Relaxed crystal structures

Na6ZnO4 (P63mc), relaxed in r2SCAN+rVV10:
{"group": "P6_3mc", "cell": {"a": 7.496, "c": 5.787}, "sites": [["Na", "6c", 0.142, 0.858, 0], ["Na", "6c", 0.4639, 0.5361, 0.3306], ["Zn", "2b", "1/3", "2/3", 0.7214], ["O", "2b", "1/3", "2/3", 0.0604], ["O", "6c", 0.1885, 0.8115, 0.6088]]}

K6MgO4 (P63mc), relaxed in r2SCAN+rVV10:
{"group": "P6_3mc", "cell": {"a": 8.398, "c": 6.527}, "sites": [["K", "6c", 0.1438, 0.8562, 0], ["K", "6c", 0.4647, 0.5353, 0.3198], ["Mg", "2b", "1/3", "2/3", 0.7153], ["O", "2b", "1/3", "2/3", 0.0213], ["O", "6c", 0.2011, 0.7989, 0.6154]]}

Na6BeO4 (P63mc), relaxed in r2SCAN+rVV10:
{"group": "P6_3mc", "cell": {"a": 7.179, "c": 5.654}, "sites": [["Na", "6c", 0.1444, 0.8556, 0], ["Na", "6c", 0.4673, 0.5327, 0.3214], ["Be", "2b", "1/3", "2/3", 0.7154], ["O", "2b", "1/3", "2/3", 0.0134], ["O", "6c", 0.2016, 0.7984, 0.6149]]}

K6BeO4 (P63mc), relaxed in r2SCAN+rVV10:
{"group": "P6_3mc", "cell": {"a": 8.077, "c": 6.446}, "sites": [["K", "6c", 0.1457, 0.8543, 0], ["K", "6c", 0.4655, 0.5345, 0.3217], ["Be", "2b", "1/3", "2/3", 0.718], ["O", "2b", "1/3", "2/3", 0.9835], ["O", "6c", 0.2124, 0.7876, 0.6279]]}

Na6MgO4 (P63mc), relaxed in r2SCAN+rVV10:
{"group": "P6_3mc", "cell": {"a": 7.518, "c": 5.804}, "sites": [["Na", "6c", 0.1405, 0.8595, 0], ["Na", "6c", 0.4632, 0.5368, 0.3235], ["Mg", "2b", "1/3", "2/3", 0.7197], ["O", "2b", "1/3", "2/3", 0.0546], ["O", "6c", 0.1903, 0.8097, 0.6086]]}

Cs6MgO4 (P63mc), relaxed in r2SCAN+rVV10:
{"group": "P6_3mc", "cell": {"a": 9.528, "c": 6.979}, "sites": [["Cs", "6c", 0.1404, 0.8596, 0], ["Cs", "6c", 0.4592, 0.5408, 0.3428], ["Mg", "2b", "1/3", "2/3", 0.7508], ["O", "2b", "1/3", "2/3", 1.0361], ["O", "6c", 0.2143, 0.7857, 0.6547]]}

Na6ZnO4 (P63mc), relaxed in r2SCAN:
{"group": "P6_3mc", "cell": {"a": 7.524, "c": 5.814}, "sites": [["Na", "6c", 0.1423, 0.8577, 0], ["Na", "6c", 0.4636, 0.5364, 0.3312], ["Zn", "2b", "1/3", "2/3", 0.7223], ["O", "2b", "1/3", "2/3", 0.0605], ["O", "6c", 0.1887, 0.8113, 0.6095]]}
